Relaxed structures from a DFT study of As on Si's site next to interstitial Cl in Si (Fd-3m)

They can include metastable forms and reference structures, such as a clean host or a free molecule. Learned potentials proposed many of the starting structures, and made any amorphous part.

A periodic cell (AsClSi255), relaxed in HSE06:
257
Lattice="-10.8781 10.8781 10.8781 10.8781 -10.8781 10.8781 10.8781 10.8781 -10.8781" pbc="T T T"
Si 9.51 9.526 -9.506
Si 10.891 8.209 -8.138
Si 9.531 6.815 -6.801
Si 9.47 12.261 -6.77
Si 12.021 9.599 -6.583
Si 10.882 5.446 -5.444
Si 8.149 8.155 -5.432
Si 8.123 13.618 -5.423
Si 10.703 10.931 -5.264
Si 9.522 4.084 -4.083
Si 14.961 4.09 -4.09
Si 6.792 6.792 -4.076
Si 12.24 6.815 -4.092
Si 6.781 12.228 -4.074
Si 9.414 9.505 -3.975
Si 5.438 2.706 -2.707
Si 10.885 2.729 -2.722
Si 16.318 2.725 -2.726
Si 2.721 5.431 -2.714
Si 8.157 5.435 -2.718
Si 13.599 5.45 -2.73
Si 5.432 8.156 -2.716
Si 10.87 8.155 -2.71
Si 8.092 10.882 -2.653
Si 5.429 13.584 -2.727
Si 4.103 17.537 -1.506
Si 14.959 1.365 -1.365
Si 1.361 4.07 -1.354
Si 6.795 4.074 -1.357
Si 12.242 4.089 -1.367
Si 4.075 6.795 -1.358
Si 9.514 6.792 -1.353
Si 12.235 9.513 -1.355
Si 4.07 12.235 -1.358
Si 6.813 14.925 -1.374
Si 6.756 9.512 -1.318
Si 9.512 12.228 -1.343
Si 2.754 18.877 -0.162
Si 0.015 -0.005 0.03
Si 2.719 2.718 0.023
Si 8.146 2.706 0
Si 13.597 2.723 -0.007
Si 5.439 5.44 0
Si 10.874 5.432 0.002
Si 2.716 8.159 -0.003
Si 8.154 8.156 0.006
Si 13.598 8.155 0
Si 5.415 10.881 0.024
Si 10.881 10.87 0.007
Si 2.715 13.599 -0.003
Si 8.165 13.584 0.01
Si 0.018 16.339 0.01
Si 5.465 16.283 -0.027
Si 4.091 14.953 1.347
Si 6.786 1.34 1.37
Si 12.239 1.361 1.353
Si 17.674 1.362 1.355
Si 1.238 1.491 1.387
Si 4.074 4.092 1.365
Si 9.511 4.069 1.356
Si 14.954 4.081 1.354
Si 1.357 6.8 1.355
Si 6.797 6.795 1.363
Si 12.234 6.796 1.358
Si 4.07 9.515 1.369
Si 9.517 9.515 1.364
Si 1.358 12.24 1.357
Si 6.796 12.235 1.369
Si -1.349 14.968 1.356
Si 1.391 17.709 1.369
Cl 3.224 -1.147 2.222
Si 10.88 -2.723 2.723
Si 8.171 -0.01 2.708
Si 13.594 -0.011 2.707
Si 19.025 0.007 2.728
Si 5.415 2.718 2.72
Si 10.875 2.716 2.715
Si 16.311 2.717 2.711
Si 2.713 5.448 2.726
Si 8.152 5.431 2.718
Si 13.594 5.437 2.715
Si 0.003 8.163 2.711
Si 5.441 8.159 2.722
Si 10.876 8.154 2.72
Si -2.716 10.883 2.715
Si 2.723 10.883 2.715
Si 8.16 10.875 2.724
Si 0.002 13.604 2.716
Si 5.441 13.599 2.724
Si -2.71 16.329 2.718
Si 2.73 16.315 2.709
Si -0.098 2.812 2.755
Si 2.273 0.416 3.166
Si 4.07 -4.048 4.048
Si 6.781 -1.358 4.04
Si 14.959 -4.083 4.083
Si 12.238 -1.363 4.08
Si 17.672 -1.365 4.082
Si 14.957 1.337 4.056
Si 9.518 1.355 4.075
Si 1.34 4.113 4.098
Si 6.792 4.07 4.078
Si 12.234 4.075 4.073
Si 17.658 4.087 4.071
Si -1.362 6.81 4.068
Si 4.084 6.8 4.082
Si 9.512 6.793 4.075
Si 14.95 6.8 4.074
Si 1.376 9.519 4.062
Si 6.802 9.517 4.085
Si 12.237 9.516 4.079
Si -1.356 12.243 4.074
Si 4.082 12.24 4.081
Si -4.072 14.967 4.074
Si 1.364 14.964 4.074
Si 4.052 1.492 4.201
Si 5.429 -5.417 5.421
Si 10.885 -5.441 5.446
Si 2.699 -2.669 5.426
Si 8.142 -2.719 5.419
Si 13.597 -2.724 5.441
Si 5.408 -0.005 5.423
Si 10.875 -0.004 5.438
Si 16.31 -0.008 5.436
Si 8.156 2.713 5.434
Si 13.591 2.682 5.401
Si 5.44 5.44 5.443
Si 10.871 5.437 5.432
Si 16.306 5.435 5.427
Si -2.709 8.166 5.423
Si 2.727 8.163 5.436
Si 8.165 8.157 5.444
Si 13.594 8.155 5.437
Si -5.433 10.882 5.436
Si 0.031 10.885 5.408
Si 5.444 10.88 5.441
Si 10.879 10.874 5.442
Si -2.718 13.607 5.432
Si 2.723 13.604 5.436
Si 8.158 13.593 5.446
Si -5.441 16.311 5.443
Si 2.683 2.813 5.537
Si -0.014 5.463 5.452
Si 14.957 4.021 6.741
Si -1.308 9.517 6.747
Si 9.521 -6.802 6.801
Si 6.793 -4.075 6.791
Si 12.242 -4.085 6.805
Si 4.067 -1.352 6.807
Si 9.509 -1.366 6.786
Si 14.953 -1.364 6.8
Si 1.331 1.383 6.847
Si 6.789 1.351 6.782
Si 12.233 1.356 6.796
Si -1.365 4.084 6.804
Si 9.515 4.076 6.796
Si -4.065 6.789 6.766
Si 1.37 6.81 6.8
Si 6.803 6.8 6.801
Si 12.234 6.79 6.79
Si -6.785 9.507 6.786
Si 4.084 9.521 6.799
Si 9.531 9.512 6.808
Si -4.071 12.244 6.79
Si 1.365 12.243 6.795
Si 6.806 12.233 6.807
Si -6.796 14.947 6.805
Si 4.081 4.133 6.857
Si 8.151 -0.004 8.148
Si 13.579 5.345 8.066
Si -5.413 8.14 8.123
Si 0.016 8.166 8.148
Si -8.147 10.868 8.146
Si -2.636 10.896 8.074
Si 8.156 -5.437 8.152
Si 5.436 -2.716 8.155
Si 10.873 -2.721 8.152
Si 2.71 0.007 8.17
Si 13.593 -0.003 8.157
Si -0.017 2.74 8.194
Si 5.442 2.718 8.158
Si 10.871 2.715 8.159
Si -2.719 5.441 8.158
Si 8.165 5.441 8.161
Si 2.718 5.474 8.195
Si 5.443 8.162 8.16
Si 10.898 8.159 8.175
Si 2.724 10.883 8.155
Si 8.169 10.875 8.166
Si -3.962 9.514 9.401
Si 9.535 -9.527 9.528
Si 6.799 -6.799 9.513
Si 4.079 -4.078 9.514
Si 9.516 -4.079 9.514
Si 6.797 -1.358 9.514
Si 12.232 -1.361 9.514
Si 4.083 1.362 9.521
Si 9.51 1.355 9.511
Si 1.368 4.087 9.537
Si 6.804 4.079 9.517
Si 12.231 4.075 9.515
Si -1.328 6.79 9.504
Si 4.085 6.82 9.539
Si 9.526 6.803 9.524
Si -9.48 9.52 9.536
Si 1.365 9.524 9.516
Si 6.803 9.52 9.52
Si -6.809 12.218 9.53
Si -1.351 12.244 9.509
Si -5.308 10.88 10.747
Si 8.159 -8.16 10.875
Si 5.438 -5.438 10.874
Si 10.874 -5.439 10.877
Si 8.157 -2.716 10.874
Si 5.443 0.001 10.878
Si 10.875 0.002 10.873
Si 2.728 2.717 10.884
Si 8.165 2.725 10.877
Si 0.012 5.435 10.889
Si 5.443 5.44 10.879
Si -2.684 8.14 10.851
Si 2.718 8.168 10.886
Si 8.162 8.162 10.881
Si 0.003 10.882 10.871
Si 5.439 10.879 10.874
As -5.898 8.656 11.336
Si 9.46 -6.745 12.235
Si 6.778 -4.059 12.232
Si 4.081 -1.36 12.235
Si 9.518 -1.357 12.233
Si 1.383 1.337 12.238
Si 6.803 1.365 12.236
Si -1.302 4.021 12.238
Si 4.085 4.081 12.24
Si -3.933 6.659 12.214
Si 1.365 6.8 12.245
Si 6.803 6.8 12.238
Si -1.347 9.507 12.223
Si 4.082 9.518 12.236
Si 8.122 -5.404 13.599
Si 5.431 -2.71 13.598
Si 2.732 -0.011 13.601
Si 0.037 2.682 13.604
Si 5.446 2.723 13.598
Si -2.628 5.345 13.616
Si 2.723 5.437 13.601
Si -5.277 7.998 13.563
Si 5.439 8.155 13.597
Si 6.801 -1.354 14.952
Si -1.358 1.356 14.962
Si 4.085 1.361 14.956
Si -4.076 4.075 14.964
Si 1.366 4.075 14.961
Si -1.352 6.79 14.961
Si 2.724 2.716 16.32
Si 1.364 1.355 17.677
Si 0.004 2.713 19.039

A periodic cell (AsClSi255, charge +2), relaxed in DD-r2SCAN (8.5% exact exchange):
257
Lattice="-10.8755 10.8755 10.8755 10.8755 -10.8755 10.8755 10.8755 10.8755 -10.8755" pbc="T T T"
Si 10.878 10.87 -10.87
Si 9.516 9.513 -9.513
Si 8.161 10.871 -8.152
Si 6.801 9.515 -6.793
Si 6.796 14.95 -6.796
Si 8.16 8.153 -5.437
Si 13.587 8.15 -5.448
Si 5.444 10.875 -5.436
Si 9.517 4.077 -4.079
Si 6.803 6.793 -4.081
Si 12.231 6.79 -4.091
Si 4.086 9.517 -4.078
Si 9.519 9.515 -4.076
Si 6.8 12.235 -4.076
Si 4.083 4.118 -4.039
Si 13.576 5.336 -2.823
Si 5.438 2.722 -2.713
Si 8.16 5.436 -2.719
Si 2.717 5.462 -2.695
Si 5.442 8.154 -2.722
Si 10.878 8.153 -2.717
Si 2.726 10.877 -2.722
Si 8.159 10.874 -2.717
Si 5.437 13.596 -2.723
Si 2.719 16.316 -2.721
Si 15.014 6.616 -1.532
Si 4.082 1.363 -1.354
Si 17.695 4.042 -1.374
Si 1.368 4.08 -1.35
Si 6.802 4.081 -1.357
Si 12.235 4.065 -1.368
Si 9.519 6.799 -1.357
Si 1.372 9.519 -1.36
Si 6.8 9.514 -1.362
Si 4.081 12.235 -1.362
Si 1.362 14.955 -1.362
Si 6.79 14.957 -1.366
Si 4.074 17.672 -1.359
Si 1.356 20.387 -1.354
Si 4.087 6.807 -1.348
Si 13.652 7.926 -0.232
Si 5.441 0.004 0.002
Si 16.304 -0.002 0.012
Si 2.724 2.719 0.006
Si 8.165 2.724 -0.002
Si 13.589 2.709 -0.004
Si 19.043 2.699 0.006
Si 0.014 5.431 0.009
Si 5.443 5.439 0.002
Si 10.891 5.448 -0.006
Si 16.333 5.384 -0.022
Si 2.724 8.157 0.004
Si 8.158 8.158 0
Si 0.016 10.878 -0.005
Si 5.438 10.871 -0.005
Si 2.722 13.594 -0.005
Si 8.145 13.599 -0.004
Si 5.433 16.315 -0.002
Si 2.717 19.031 0.001
Si 12.284 6.801 1.35
Si 9.517 -1.356 1.355
Si 14.952 -1.362 1.363
Si 4.066 -1.345 1.355
Si 1.363 1.357 1.359
Si 6.803 1.366 1.357
Si 12.233 1.356 1.36
Si 17.676 1.35 1.364
Si -1.336 4.052 1.355
Si 4.084 4.08 1.361
Si 9.528 4.086 1.356
Si 14.96 4.057 1.353
Si 1.37 6.794 1.363
Si 6.802 6.798 1.361
Si -1.332 9.508 1.352
Si 4.084 9.508 1.356
Si 9.506 9.528 1.364
Si 1.368 12.235 1.358
Si 6.792 12.235 1.353
Si -1.356 14.951 1.362
Si 4.076 14.954 1.355
Si 1.357 17.671 1.358
Si 5.414 -2.695 2.716
Si 10.88 -2.712 2.71
Si 16.316 -2.717 2.722
Si 2.715 0.005 2.719
Si 8.16 0.005 2.713
Si 13.601 0.001 2.715
Si 0.013 2.706 2.725
Si 5.446 2.723 2.717
Si 10.876 2.72 2.715
Si 16.319 2.71 2.721
Si -2.68 5.395 2.724
Si 2.725 5.433 2.723
Si 8.17 5.446 2.715
Si 13.602 5.416 2.71
Si 0.011 8.147 2.724
Si 5.439 8.149 2.721
Si 10.902 8.19 2.701
Si -2.684 10.856 2.725
Si 2.72 10.858 2.706
Si 8.143 10.882 2.725
Si 0.006 13.592 2.713
Si 5.432 13.59 2.71
Si 2.716 16.311 2.712
Si -0.001 19.029 2.717
Si 14.958 -4.073 4.082
Si 1.357 -1.358 4.075
Si 6.797 -1.353 4.067
Si 12.25 -1.361 4.065
Si -1.357 1.358 4.082
Si 4.08 1.364 4.072
Si 9.517 1.361 4.075
Si 14.958 1.355 4.079
Si 1.362 4.076 4.081
Si 6.805 4.085 4.075
Si 12.236 4.072 4.078
Si -1.355 6.793 4.078
Si 4.081 6.789 4.084
Si 9.541 6.808 4.064
Si 14.929 6.788 4.078
Si -4.058 9.535 4.093
Si 1.366 9.51 4.079
Si 6.794 9.51 4.08
Si -1.345 12.241 4.083
Si 4.081 12.209 4.054
Si 9.459 12.257 4.109
Si -4.071 14.945 4.073
Si 1.361 14.951 4.073
Si 6.782 14.957 4.066
Si -1.361 17.67 4.075
Si 4.072 17.675 4.068
Si 12.113 9.534 4.225
Si 8.167 -2.711 5.413
Si 13.601 -2.713 5.439
Si 0.002 -0.004 5.441
Si 5.44 0.003 5.425
Si 10.902 0.007 5.412
Si -2.717 2.717 5.441
Si 2.722 2.715 5.439
Si 8.16 2.726 5.434
Si 13.601 2.719 5.434
Si -5.438 5.442 5.439
Si 0.003 5.433 5.441
Si 5.442 5.429 5.444
Si 10.882 5.442 5.431
Si 2.721 8.148 5.441
Si -2.711 8.15 5.446
Si 8.161 8.154 5.431
Si 0.004 10.866 5.437
Si 5.433 10.866 5.435
Si -2.718 13.589 5.437
Si 2.714 13.552 5.396
Si -0.006 16.308 5.429
Si 5.426 16.305 5.418
Si 10.862 -5.404 5.46
Si -5.443 10.868 5.461
Si 10.773 10.912 5.539
Si 8.116 13.61 5.462
Si 4.084 14.89 6.734
Si 9.516 -6.798 6.798
Si 6.828 -4.102 6.753
Si 12.244 -4.063 6.806
Si 4.086 -1.368 6.773
Si 9.56 -1.369 6.752
Si 1.362 1.36 6.799
Si 6.794 1.36 6.786
Si 12.244 1.359 6.793
Si -1.358 4.077 6.799
Si 4.073 4.07 6.805
Si 9.519 4.082 6.793
Si 14.951 4.08 6.795
Si -4.08 6.799 6.8
Si 1.358 6.792 6.801
Si 6.8 6.793 6.793
Si 12.232 6.798 6.798
Si -6.8 9.518 6.822
Si -1.356 9.517 6.799
Si 4.076 9.51 6.797
Si -4.074 12.238 6.803
Si 1.361 12.228 6.793
Si 6.778 12.224 6.807
Si 9.455 9.507 6.854
Si 5.452 -2.758 8.091
Si 2.718 -0.031 8.144
Si 8.228 0.019 8.08
Si 10.886 2.725 8.146
Si 10.865 -8.144 8.18
Si 8.16 -5.446 8.154
Si 10.889 -2.709 8.156
Si 0.001 2.714 8.16
Si 5.444 2.713 8.17
Si -2.718 5.436 8.156
Si 2.718 5.432 8.165
Si 8.16 5.438 8.153
Si -5.434 8.154 8.167
Si 0.002 8.156 8.157
Si 5.44 8.155 8.153
Si 10.871 8.157 8.162
Si -8.162 10.881 8.172
Si -2.718 10.873 8.159
Si 2.718 10.869 8.154
Si 8.12 10.877 8.192
Si -0.004 13.585 8.151
Si 5.425 13.579 8.155
Si 6.951 -1.449 9.362
Si 9.545 -4.099 9.499
Si 1.377 -1.373 9.525
Si -1.358 1.36 9.52
Si 4.032 1.361 9.509
Si 9.536 1.356 9.506
Si 1.358 4.068 9.522
Si 6.794 4.086 9.519
Si -1.361 6.801 9.511
Si 4.078 6.799 9.511
Si 9.514 6.794 9.52
Si -4.077 9.519 9.518
Si 1.359 9.515 9.515
Si 6.776 9.509 9.537
Si -1.359 12.233 9.515
Si 4.072 12.225 9.519
Si 9.517 12.223 9.524
As 5.614 -0.049 10.741
Si 8.204 -2.747 10.873
Si -0.002 0.019 10.909
Si 2.692 2.72 10.943
Si 8.169 2.724 10.853
Si -0.005 5.445 10.876
Si 5.438 5.448 10.874
Si 10.876 5.435 10.872
Si -2.719 8.16 10.875
Si 2.722 8.158 10.872
Si 8.156 8.156 10.879
Si 0.001 10.875 10.873
Si 4.519 -1.874 11.826
Si 6.857 -4.152 12.207
Si 4.07 4.105 12.238
Si -1.459 4.173 12.218
Si -4.117 6.836 12.227
Si 1.359 6.804 12.228
Si 6.798 6.799 12.238
Cl 2.908 -0.579 12.306
Si 6.854 1.375 12.27
Si 1.127 1.584 12.318
Si 5.416 2.727 13.578
Si 8.155 5.436 13.589
Si -2.781 5.498 13.597
Si 2.709 5.455 13.604
Si 5.558 -2.822 13.652
Si -0.182 2.894 13.668
Si 2.275 0.467 14.07
Si -1.359 6.808 14.939
Si 1.337 4.126 14.978
Si 4.106 1.459 15.063
Si 2.721 -2.699 16.329
Si 5.438 5.435 16.309
Si 2.687 2.79 16.383
Si 1.344 1.372 17.708

A periodic cell (AsClSi255), relaxed in DD-r2SCAN (8.5% exact exchange):
257
Lattice="-10.8755 10.8755 10.8755 10.8755 -10.8755 10.8755 10.8755 10.8755 -10.8755" pbc="T T T"
Si 9.508 9.524 -9.504
Si 10.89 8.207 -8.137
Si 9.53 6.813 -6.799
Si 9.466 12.26 -6.768
Si 12.02 9.598 -6.583
Si 10.88 5.445 -5.443
Si 8.148 8.153 -5.43
Si 8.12 13.615 -5.421
Si 10.702 10.929 -5.265
Si 9.52 4.083 -4.082
Si 14.958 4.089 -4.09
Si 6.791 6.79 -4.075
Si 12.237 6.813 -4.092
Si 6.78 12.224 -4.073
Si 9.414 9.503 -3.976
Si 5.437 2.705 -2.706
Si 10.882 2.728 -2.721
Si 16.314 2.724 -2.726
Si 2.72 5.429 -2.713
Si 8.155 5.433 -2.717
Si 13.595 5.449 -2.73
Si 5.432 8.154 -2.715
Si 10.868 8.153 -2.71
Si 8.092 10.879 -2.654
Si 5.427 13.579 -2.727
Si 4.106 17.531 -1.507
Si 14.956 1.365 -1.365
Si 1.361 4.068 -1.353
Si 6.794 4.073 -1.356
Si 12.24 4.088 -1.367
Si 4.075 6.793 -1.358
Si 9.512 6.79 -1.353
Si 12.233 9.51 -1.355
Si 4.069 12.231 -1.358
Si 6.814 14.918 -1.376
Si 6.756 9.509 -1.318
Si 9.51 12.224 -1.342
Si 2.756 18.87 -0.166
Si 0.017 -0.004 0.032
Si 2.718 2.716 0.025
Si 8.143 2.705 0.001
Si 13.594 2.723 -0.007
Si 5.437 5.439 0
Si 10.871 5.431 0.001
Si 2.716 8.157 -0.003
Si 8.153 8.154 0.006
Si 13.595 8.152 0
Si 5.415 10.878 0.023
Si 10.879 10.867 0.007
Si 2.715 13.595 -0.003
Si 8.165 13.579 0.01
Si 0.019 16.336 0.009
Si 5.466 16.272 -0.029
Si 4.091 14.948 1.347
Si 14.957 -1.36 1.358
Si 6.782 1.337 1.37
Si 12.236 1.361 1.353
Si 17.67 1.361 1.355
Si 1.234 1.494 1.391
Si 4.073 4.09 1.365
Si 9.509 4.067 1.356
Si 14.951 4.08 1.353
Si 1.357 6.799 1.354
Si 6.796 6.793 1.363
Si 12.231 6.793 1.358
Si 4.069 9.513 1.368
Si 9.515 9.512 1.364
Si 1.357 12.236 1.356
Si 6.795 12.231 1.369
Si -1.348 14.965 1.356
Si 1.393 17.705 1.367
Cl 3.242 -1.11 2.209
Si 10.878 -2.722 2.723
Si 8.168 -0.011 2.707
Si 13.591 -0.011 2.706
Si 19.021 0.007 2.727
Si 5.412 2.716 2.72
Si 10.873 2.715 2.714
Si 16.307 2.716 2.71
Si 2.713 5.447 2.725
Si 8.15 5.429 2.717
Si 13.591 5.435 2.714
Si 0.004 8.162 2.71
Si 5.441 8.157 2.721
Si 10.874 8.152 2.719
Si -2.715 10.88 2.714
Si 2.723 10.88 2.714
Si 8.158 10.872 2.724
Si 0.003 13.601 2.715
Si 5.44 13.595 2.723
Si -2.708 16.325 2.718
Si 2.73 16.312 2.708
Si -0.101 2.816 2.756
Si 2.27 0.423 3.168
Si 4.071 -4.046 4.045
Si 6.778 -1.359 4.038
Si 14.956 -4.082 4.082
Si 12.235 -1.363 4.079
Si 17.668 -1.365 4.08
Si 14.953 1.337 4.055
Si 9.516 1.354 4.073
Si 1.339 4.115 4.098
Si 6.79 4.068 4.076
Si 12.231 4.074 4.072
Si 17.654 4.086 4.069
Si -1.361 6.809 4.066
Si 4.083 6.799 4.081
Si 9.51 6.791 4.074
Si 14.946 6.799 4.072
Si 1.376 9.516 4.061
Si 6.801 9.514 4.084
Si 12.234 9.513 4.078
Si -1.355 12.24 4.073
Si 4.082 12.236 4.08
Si -4.071 14.964 4.074
Si 1.365 14.96 4.073
Si 4.046 1.497 4.205
Si 5.428 -5.416 5.419
Si 10.882 -5.44 5.445
Si 2.698 -2.669 5.423
Si 8.139 -2.718 5.418
Si 13.594 -2.724 5.439
Si 5.404 -0.004 5.42
Si 10.872 -0.004 5.436
Si 16.306 -0.009 5.434
Si 8.154 2.712 5.432
Si 13.588 2.681 5.4
Si 5.439 5.439 5.442
Si 10.868 5.435 5.431
Si 16.302 5.433 5.424
Si -2.708 8.164 5.42
Si 2.728 8.162 5.434
Si 8.164 8.155 5.443
Si 13.59 8.153 5.435
Si -5.431 10.88 5.434
Si 0.031 10.882 5.406
Si 5.443 10.877 5.44
Si 10.877 10.871 5.441
Si -2.717 13.604 5.431
Si 2.722 13.601 5.435
Si 8.156 13.59 5.445
Si -5.439 16.306 5.442
Si 2.681 2.818 5.54
Si -0.014 5.464 5.452
Si 14.954 4.021 6.739
Si -1.308 9.515 6.746
Si 9.519 -6.8 6.8
Si 6.792 -4.074 6.789
Si 12.239 -4.085 6.803
Si 4.066 -1.351 6.805
Si 9.507 -1.366 6.784
Si 14.949 -1.364 6.798
Si 1.33 1.384 6.847
Si 6.786 1.35 6.779
Si 12.231 1.355 6.794
Si -1.364 4.083 6.802
Si 9.513 4.075 6.794
Si -4.062 6.786 6.761
Si 1.371 6.809 6.799
Si 6.802 6.798 6.799
Si 12.232 6.788 6.789
Si -6.783 9.504 6.783
Si 4.084 9.519 6.797
Si 9.529 9.51 6.806
Si -4.069 12.24 6.789
Si 1.364 12.24 6.793
Si 6.805 12.23 6.805
Si -6.794 14.943 6.804
Si 4.081 4.135 6.858
Si 10.87 -2.721 8.149
Si 8.149 -0.003 8.145
Si 13.577 5.344 8.065
Si -5.409 8.135 8.115
Si 0.017 8.164 8.145
Si -8.145 10.865 8.145
Si -2.636 10.891 8.073
Si 8.154 -5.436 8.15
Si 5.435 -2.715 8.152
Si 2.71 0.007 8.168
Si 13.59 -0.003 8.155
Si -0.017 2.74 8.193
Si 5.441 2.718 8.156
Si 10.868 2.714 8.157
Si -2.717 5.439 8.155
Si 8.163 5.44 8.159
Si 2.718 5.474 8.195
Si 5.442 8.16 8.158
Si 10.896 8.158 8.173
Si 2.723 10.88 8.153
Si 8.168 10.872 8.164
Si -3.96 9.506 9.398
Si 9.534 -9.525 9.527
Si 6.798 -6.797 9.51
Si 4.079 -4.077 9.511
Si 9.514 -4.078 9.511
Si 6.796 -1.358 9.511
Si 12.229 -1.361 9.512
Si 4.083 1.361 9.519
Si 9.508 1.355 9.508
Si 1.369 4.086 9.535
Si 6.803 4.078 9.515
Si 12.229 4.074 9.512
Si -1.324 6.786 9.5
Si 4.085 6.819 9.537
Si 9.524 6.802 9.522
Si -9.476 9.517 9.535
Si 1.366 9.522 9.514
Si 6.802 9.517 9.518
Si -6.807 12.213 9.53
Si -1.352 12.24 9.507
Si -5.304 10.875 10.742
Si -2.677 8.135 10.847
Si 8.157 -8.158 10.873
Si 5.437 -5.437 10.871
Si 10.871 -5.437 10.874
Si 8.155 -2.716 10.871
Si 5.442 0.001 10.875
Si 10.873 0.001 10.87
Si 2.728 2.716 10.881
Si 8.164 2.724 10.875
Si 0.014 5.433 10.887
Si 5.443 5.439 10.877
Si 2.718 8.167 10.884
Si 8.161 8.16 10.878
Si 0.003 10.879 10.869
Si 5.438 10.876 10.871
As -5.897 8.656 11.334
Si 9.456 -6.742 12.232
Si 6.776 -4.057 12.228
Si 4.08 -1.36 12.232
Si 9.516 -1.356 12.229
Si 1.383 1.337 12.235
Si 6.802 1.365 12.232
Si -1.302 4.021 12.235
Si 4.084 4.08 12.238
Si -3.931 6.655 12.206
Si 1.365 6.799 12.242
Si 6.802 6.798 12.235
Si -1.346 9.504 12.221
Si 8.119 -5.402 13.595
Si 5.429 -2.709 13.595
Si 2.731 -0.011 13.598
Si 0.038 2.681 13.601
Si 5.445 2.723 13.594
Si -2.627 5.344 13.612
Si 2.723 5.435 13.598
Si -5.271 7.993 13.557
Si 5.438 8.152 13.594
Si 6.799 -1.353 14.948
Si -1.357 1.355 14.958
Si 4.085 1.361 14.953
Si -4.074 4.074 14.959
Si 1.366 4.074 14.957
Si -1.351 6.788 14.957
Si 2.724 2.715 16.316
Si 1.364 1.354 17.673
Si 0.005 2.712 19.035
